Relaxed structures from a DFT study of Al on Sn's site in SnO2 (P42/mnm)

They can include metastable forms and reference structures, such as a clean host or a free molecule. Learned potentials proposed many of the starting structures, and made any amorphous part.

The perfect supercell (80 O and 40 Sn atoms), relaxed in HSEsol:
120
Lattice="9.4363 -4.7181 -6.3447 -4.7181 -9.4363 6.3447 -9.4363 4.7181 -6.3447" pbc="T T T"
O 0.915 -0.915 -11.103
O 1.443 -3.275 -9.517
O -1.444 -1.443 -9.517
Sn 0 0 -9.517
O -3.275 1.444 -9.517
O -3.803 -5.634 -7.931
O -0.916 -3.803 -7.931
O 3.802 -3.802 -7.931
Sn -2.359 -2.359 -7.931
Sn 2.359 -2.359 -7.931
O -3.803 -0.915 -7.931
O 0.915 -0.916 -7.931
O -5.634 0.916 -7.931
O -3.275 -7.993 -6.344
O -1.444 -6.162 -6.345
O 3.274 -6.162 -6.345
Sn -4.718 -4.718 -6.344
Sn 0 -4.718 -6.345
Sn 4.718 -4.718 -6.345
O -3.275 -3.274 -6.344
O 1.443 -3.275 -6.345
O 6.162 -3.275 -6.344
O -6.162 -1.443 -6.345
O -1.444 -1.443 -6.345
Sn -4.718 0 -6.345
Sn 0 0 -6.345
O -7.993 1.443 -6.344
O -3.275 1.444 -6.344
O -5.634 -8.521 -4.758
O -0.916 -8.521 -4.758
O 3.802 -8.521 -4.758
Sn -7.077 -7.077 -4.758
Sn -2.359 -7.077 -4.758
Sn 2.359 -7.077 -4.758
Sn 7.077 -7.077 -4.758
O -3.803 -5.634 -4.758
O 0.915 -5.634 -4.758
O 5.634 -5.634 -4.758
O -5.634 -3.803 -4.758
O -0.916 -3.803 -4.758
O 3.802 -3.803 -4.758
Sn -7.077 -2.359 -4.758
Sn -2.359 -2.359 -4.758
Sn 2.359 -2.359 -4.758
O -8.521 -0.916 -4.758
O -3.803 -0.915 -4.758
O 0.915 -0.916 -4.758
O -5.634 0.916 -4.758
Sn -7.077 2.359 -4.758
O -1.444 -10.88 -3.172
Sn 0 -9.436 -3.172
Sn 4.718 -9.436 -3.172
O -3.275 -7.993 -3.172
O 1.443 -7.993 -3.172
O 6.161 -7.993 -3.172
O -6.162 -6.161 -3.172
O -1.444 -6.162 -3.172
O 3.274 -6.162 -3.172
Sn -9.436 -4.718 -3.172
Sn -4.718 -4.718 -3.172
Sn 0 -4.718 -3.172
Sn 4.718 -4.718 -3.172
O -7.993 -3.275 -3.172
O -3.275 -3.274 -3.172
O 1.443 -3.275 -3.172
O -10.88 -1.443 -3.172
O -6.162 -1.443 -3.172
O -1.444 -1.443 -3.172
Sn -9.436 0 -3.172
Sn -4.718 0 -3.172
Sn 0 0 -3.172
O -3.275 1.443 -3.172
Sn 2.359 -11.795 -1.586
O 0.915 -10.352 -1.586
O -5.634 -8.521 -1.586
O -0.916 -8.521 -1.586
O 3.802 -8.521 -1.586
Sn -7.077 -7.077 -1.586
Sn -2.359 -7.077 -1.586
Sn 2.359 -7.077 -1.586
O -8.521 -5.634 -1.586
O -3.803 -5.634 -1.586
O 0.915 -5.634 -1.586
O -10.352 -3.803 -1.586
O -5.634 -3.802 -1.586
O -0.916 -3.803 -1.586
Sn -11.795 -2.359 -1.586
Sn -7.077 -2.359 -1.586
Sn -2.359 -2.359 -1.586
Sn 2.359 -2.359 -1.586
O -8.521 -0.916 -1.586
O -3.803 -0.915 -1.586
O 0.915 -0.915 -1.586
O -1.444 -10.88 0
O 3.275 -10.88 0
Sn 0 -9.436 0
O -3.275 -7.993 0
O 1.443 -7.993 0
O -10.88 -6.162 0
O -6.162 -6.161 0
O -1.444 -6.162 0
Sn -9.436 -4.718 0
Sn -4.718 -4.718 0
Sn 0 -4.718 0
O -7.993 -3.275 0
O -3.275 -3.274 0
O -1.444 -1.443 0
Sn 0 0 0
O 0.915 -10.352 1.586
O -5.634 -8.521 1.586
O -0.916 -8.521 1.586
Sn -7.077 -7.077 1.586
Sn -2.359 -7.077 1.586
O -8.521 -5.634 1.586
O -3.803 -5.634 1.587
O -0.916 -3.802 1.586
O -1.444 -10.88 3.173
O -3.275 -7.993 3.173
O -6.162 -6.161 3.173
O -5.634 -8.521 4.759

A periodic cell (1 Al, 80 O and 39 Sn atoms, charge +1, net moment 2 μB), relaxed in HSEsol:
120
Lattice="9.4363 -4.7181 -6.3447 -4.7181 -9.4363 6.3447 -9.4363 4.7181 -6.3447" pbc="T T T"
O 0.864 -0.882 -11.231
O 1.416 -3.244 -9.525
O -1.452 -1.417 -9.547
Sn 0.078 -0.081 -9.526
O -3.236 1.415 -9.546
O -3.815 -5.639 -7.921
O -0.915 -3.783 -7.932
O 3.813 -3.814 -7.935
Sn 2.371 -2.376 -7.928
Sn -2.357 -2.34 -7.918
O -3.802 -0.906 -7.931
O 0.931 -0.935 -7.91
O -5.629 0.929 -7.939
O -3.321 -8.015 -6.321
O -1.45 -6.163 -6.349
O 3.28 -6.17 -6.342
Sn -4.713 -4.712 -6.339
Sn -0.002 -4.718 -6.346
Sn 4.7 -4.717 -6.338
O -3.274 -3.267 -6.345
O 1.454 -3.285 -6.339
O 6.169 -3.291 -6.316
O -6.171 -1.437 -6.343
O -1.436 -1.433 -6.346
Sn -4.734 0.015 -6.342
O -7.98 1.416 -6.346
O -3.258 1.429 -6.348
O -5.589 -8.512 -4.902
O -0.902 -8.534 -4.756
O 3.818 -8.516 -4.759
Sn -2.348 -7.092 -4.771
Sn 2.352 -7.084 -4.756
Sn -7.153 -6.998 -4.764
O -3.802 -5.644 -4.762
O 0.909 -5.64 -4.759
O 5.667 -5.628 -4.772
O -5.646 -3.812 -4.756
O -0.917 -3.8 -4.76
Sn -7.081 -2.357 -4.755
Sn 2.349 -2.35 -4.752
Sn -2.353 -2.349 -4.771
O -3.802 -0.913 -4.763
Sn -7.102 2.379 -4.774
Sn 7.034 -7.119 -4.716
O 3.808 -3.799 -4.75
O -8.532 -0.914 -4.746
O 0.907 -0.91 -4.733
O -5.635 0.929 -4.746
O -1.473 -10.864 -3.179
Sn 0.017 -9.46 -3.168
Sn 4.703 -9.449 -3.162
O -3.303 -7.997 -3.197
O 1.452 -8.006 -3.169
O -6.141 -6.199 -3.193
O -1.457 -6.159 -3.174
O 3.282 -6.168 -3.177
Sn -9.466 -4.693 -3.157
Sn -4.72 -4.729 -3.181
Sn -0.003 -4.716 -3.176
Sn 4.714 -4.717 -3.168
O -7.999 -3.27 -3.168
O -3.285 -3.281 -3.199
O 1.434 -3.267 -3.165
O -1.446 -1.45 -3.164
O -10.894 -1.431 -3.161
O -6.148 -1.449 -3.166
Sn -9.444 0.006 -3.168
Sn -4.708 -0.003 -3.176
O -3.247 1.417 -3.152
O 6.154 -7.999 -3.14
Sn 0.001 -0.007 -3.11
Sn 2.404 -11.845 -1.564
O 0.924 -10.38 -1.574
O -5.608 -8.551 -1.624
O -0.926 -8.524 -1.603
O 3.799 -8.525 -1.579
Sn -7.06 -7.104 -1.591
Sn -2.364 -7.078 -1.591
Sn 2.359 -7.08 -1.586
O -8.507 -5.643 -1.602
O -3.794 -5.622 -1.588
O 0.905 -5.64 -1.598
O -10.362 -3.802 -1.562
O -5.623 -3.804 -1.589
O -0.907 -3.772 -1.569
Sn -11.819 -2.368 -1.57
Sn -7.08 -2.361 -1.585
Sn -2.382 -2.391 -1.634
Sn 2.344 -2.345 -1.578
O -8.517 -0.905 -1.587
O -3.76 -0.906 -1.558
O 0.905 -0.903 -1.495
Al -13.962 -4.67 -0.084
O -1.441 -10.886 0.003
O 3.268 -10.875 0.022
Sn -4.715 -9.426 0.017
Sn -0.018 -9.422 -0.013
O -3.279 -7.982 -0.001
O 1.432 -7.984 0.001
O -10.858 -6.178 0.002
O -6.145 -6.186 -0.003
O -1.449 -6.156 -0.002
Sn -9.419 -4.738 0.003
Sn -4.723 -4.723 -0.002
Sn 0.012 -4.737 -0.002
O -7.983 -3.286 -0.001
O -3.245 -3.244 -0.007
O -1.345 -1.31 0.015
O 0.875 -10.315 1.594
O -5.627 -8.532 1.617
O -0.93 -8.509 1.585
Sn -7.068 -7.098 1.593
Sn -2.364 -7.071 1.593
O -8.502 -5.651 1.592
O -3.789 -5.608 1.587
O -0.908 -3.761 1.562
O -1.457 -10.868 3.18
O -3.281 -7.991 3.184
O -6.145 -6.193 3.188
O -5.586 -8.58 4.883

A periodic cell (1 Al, 80 O and 39 Sn atoms, net moment 1 μB), relaxed in HSEsol:
120
Lattice="9.4363 -4.7181 -6.3447 -4.7181 -9.4363 6.3447 -9.4363 4.7181 -6.3447" pbc="T T T"
O 0.881 -0.878 -11.226
O 1.425 -3.247 -9.524
O -1.444 -1.439 -9.524
O -3.255 1.431 -9.525
O 0.908 -0.902 -7.958
O -3.801 -5.664 -7.91
O -0.937 -3.815 -7.929
O 3.783 -3.795 -7.933
Sn -2.368 -2.346 -7.936
Sn 2.348 -2.341 -7.934
O -3.816 -0.906 -7.927
O -5.648 0.94 -7.937
O -3.365 -8.091 -6.344
O -1.467 -6.195 -6.344
O 3.265 -6.157 -6.344
Sn -4.727 -4.701 -6.344
Sn -0.005 -4.71 -6.344
Sn 4.708 -4.707 -6.344
O -3.276 -3.273 -6.344
O 1.427 -3.258 -6.344
O 6.136 -3.259 -6.344
O -6.163 -1.442 -6.344
O -1.446 -1.446 -6.344
Sn -4.741 0.028 -6.344
Sn -0.003 -0.006 -6.344
O -7.978 1.421 -6.344
O -3.267 1.446 -6.344
O -5.593 -8.553 -4.881
O -0.934 -8.534 -4.776
O 3.799 -8.529 -4.757
Sn -7.036 -7.117 -4.772
Sn 2.36 -7.076 -4.758
Sn 7.085 -7.055 -4.773
O -3.802 -5.664 -4.779
O 0.899 -5.636 -4.76
O 5.617 -5.628 -4.757
O -0.937 -3.815 -4.76
O 3.783 -3.795 -4.755
Sn -7.078 -2.356 -4.757
Sn -2.368 -2.346 -4.753
Sn 2.348 -2.341 -4.754
O -8.523 -0.917 -4.757
O -3.816 -0.906 -4.762
O -5.648 0.94 -4.752
Sn -7.115 2.401 -4.774
Sn -2.325 -7.057 -4.717
O -5.622 -3.798 -4.747
O 0.908 -0.902 -4.731
Sn -4.715 -9.434 -3.251
O -1.462 -10.86 -3.183
Sn 0.008 -9.45 -3.167
Sn 4.728 -9.442 -3.175
O -3.262 -7.992 -3.18
O 1.437 -7.991 -3.175
O 6.167 -7.994 -3.178
O -6.134 -6.183 -3.183
O 3.266 -6.156 -3.173
Sn -9.428 -4.732 -3.178
Sn -4.708 -4.724 -3.169
Sn 0.005 -4.7 -3.166
Sn 4.708 -4.703 -3.169
O -8 -3.273 -3.169
O -3.269 -3.276 -3.166
O 1.425 -3.247 -3.165
O -10.866 -1.438 -3.195
O -6.17 -1.438 -3.171
O -1.444 -1.439 -3.165
Sn -9.432 0.018 -3.178
Sn -4.729 0.016 -3.175
O -3.255 1.431 -3.164
O -1.43 -6.156 -3.15
Sn 2.4 -11.835 -1.572
O 0.933 -10.373 -1.594
O -5.618 -8.529 -1.612
O -0.902 -8.529 -1.581
O 3.814 -8.516 -1.597
Sn -7.058 -7.09 -1.592
Sn -2.354 -7.093 -1.575
Sn 2.358 -7.075 -1.587
O -8.501 -5.633 -1.594
O -3.794 -5.641 -1.586
O 0.913 -5.635 -1.587
O -10.371 -3.816 -1.568
O -5.637 -3.811 -1.587
O -0.918 -3.799 -1.581
Sn -7.076 -2.358 -1.587
Sn -11.762 -2.339 -1.627
Sn -2.351 -2.336 -1.571
Sn 2.321 -2.317 -1.57
O -8.537 -0.918 -1.584
O -3.819 -0.91 -1.587
O 0.882 -0.877 -1.463
O -1.449 -10.873 0
O 3.266 -10.851 0
Sn 0.029 -9.464 0
O -3.274 -8.002 0
O 1.458 -8.003 0
O -10.849 -6.17 0
O -6.15 -6.169 0
O -1.44 -6.168 0
Sn -9.41 -4.739 0
Sn -4.712 -4.719 0
Sn -0.001 -4.716 0
O -7.996 -3.273 0
O -3.278 -3.269 0
O -1.433 -1.419 0
Al -0.121 -0.12 0
O 0.933 -10.373 1.594
O -5.618 -8.529 1.613
O -0.902 -8.529 1.582
Sn -7.058 -7.09 1.593
Sn -2.354 -7.093 1.576
O -8.501 -5.633 1.595
O -3.794 -5.641 1.586
O -0.918 -3.799 1.582
O -1.462 -10.86 3.184
O -3.262 -7.992 3.181
O -6.134 -6.183 3.184
Sn -4.715 -9.434 3.251
O -5.594 -8.554 4.881

A periodic cell (1 Al, 80 O and 39 Sn atoms, charge -1), relaxed in HSEsol:
120
Lattice="9.4363 -4.7181 -6.3447 -4.7181 -9.4363 6.3447 -9.4363 4.7181 -6.3447" pbc="T T T"
O 0.882 -0.887 -11.201
Sn 0 0 -9.591
O 1.417 -3.268 -9.523
O -1.444 -1.432 -9.513
O -3.258 1.438 -9.52
O 0.903 -0.91 -7.951
O -3.797 -5.628 -7.929
O -0.932 -3.804 -7.929
O 3.782 -3.798 -7.932
Sn 2.335 -2.355 -7.935
Sn -2.371 -2.347 -7.936
O -3.819 -0.902 -7.924
O -5.653 0.94 -7.939
O -3.327 -8.051 -6.344
O -1.454 -6.187 -6.344
O 3.273 -6.158 -6.345
Sn -4.716 -4.716 -6.344
Sn -0.023 -4.728 -6.344
Sn 4.713 -4.703 -6.344
O -3.279 -3.266 -6.344
O 1.421 -3.273 -6.344
O 6.134 -3.25 -6.344
O -6.174 -1.43 -6.345
O -1.451 -1.439 -6.345
Sn -4.743 0.036 -6.344
Sn 0 0 -6.344
O -7.979 1.41 -6.344
O -3.264 1.448 -6.344
O -5.601 -8.548 -4.856
O -0.908 -8.537 -4.757
O 3.806 -8.522 -4.76
Sn -7.028 -7.117 -4.769
Sn -2.399 -7.13 -4.785
Sn 2.359 -7.077 -4.758
Sn 7.116 -7.024 -4.785
O -3.797 -5.628 -4.76
O 0.912 -5.632 -4.76
O 5.626 -5.616 -4.757
O -5.619 -3.786 -4.753
O -0.932 -3.804 -4.76
O 3.782 -3.798 -4.757
Sn -7.077 -2.359 -4.757
Sn 2.335 -2.355 -4.754
Sn -2.371 -2.347 -4.753
O -8.536 -0.931 -4.753
O -3.819 -0.902 -4.764
Sn -7.127 2.4 -4.769
O 0.903 -0.91 -4.738
O -5.653 0.94 -4.75
O -1.461 -10.874 -3.175
Sn 0.009 -9.454 -3.169
Sn 4.738 -9.427 -3.174
O -3.274 -8.003 -3.168
O 1.448 -7.998 -3.173
O 6.171 -7.971 -3.193
O -6.136 -6.168 -3.179
O -1.453 -6.183 -3.194
O 3.269 -6.155 -3.174
Sn -9.427 -4.736 -3.175
Sn -4.698 -4.709 -3.17
Sn -0.021 -4.727 -3.174
Sn 4.709 -4.7 -3.169
O -7.988 -3.28 -3.171
O -3.265 -3.253 -3.151
O 1.417 -3.268 -3.166
O -10.89 -1.465 -3.151
O -6.167 -1.437 -3.171
O -1.444 -1.432 -3.176
Sn -9.457 -0.008 -3.17
Sn -4.728 0.018 -3.175
O -3.258 1.438 -3.169
Sn 0 0 -3.098
Sn 2.408 -11.835 -1.575
O 0.934 -10.376 -1.594
O -5.622 -8.526 -1.606
O -0.9 -8.533 -1.58
O 3.818 -8.505 -1.591
Sn -7.054 -7.081 -1.59
Sn -2.347 -7.088 -1.591
Sn 2.359 -7.077 -1.587
O -8.5 -5.638 -1.588
O -3.787 -5.632 -1.584
O 0.9 -5.649 -1.591
O -10.345 -3.819 -1.587
O -5.63 -3.803 -1.584
O -0.922 -3.807 -1.584
Sn -11.835 -2.412 -1.559
Sn -7.077 -2.359 -1.586
Sn -2.32 -2.306 -1.559
Sn 2.309 -2.318 -1.575
O -8.525 -0.914 -1.584
O -3.81 -0.898 -1.587
O 0.882 -0.887 -1.488
O -1.454 -10.884 0
O 3.26 -10.845 0
Sn 0.025 -9.471 0
O -3.267 -7.996 0
O 1.456 -8.006 0
O -10.853 -6.185 0
O -6.139 -6.163 0
O -1.439 -6.17 0
Sn -9.431 -4.732 0
Sn -4.696 -4.707 0
Sn -0.002 -4.719 0
O -7.991 -3.277 0
O -3.265 -3.249 0
O -1.391 -1.384 0
Al 0 0 0
O 0.934 -10.376 1.595
O -5.622 -8.526 1.606
O -0.9 -8.533 1.58
Sn -7.054 -7.081 1.591
Sn -2.347 -7.088 1.592
O -8.5 -5.638 1.588
O -3.787 -5.632 1.585
O -0.922 -3.807 1.585
O -1.461 -10.874 3.175
O -3.274 -8.003 3.168
O -6.136 -6.168 3.179
O -5.601 -8.548 4.856
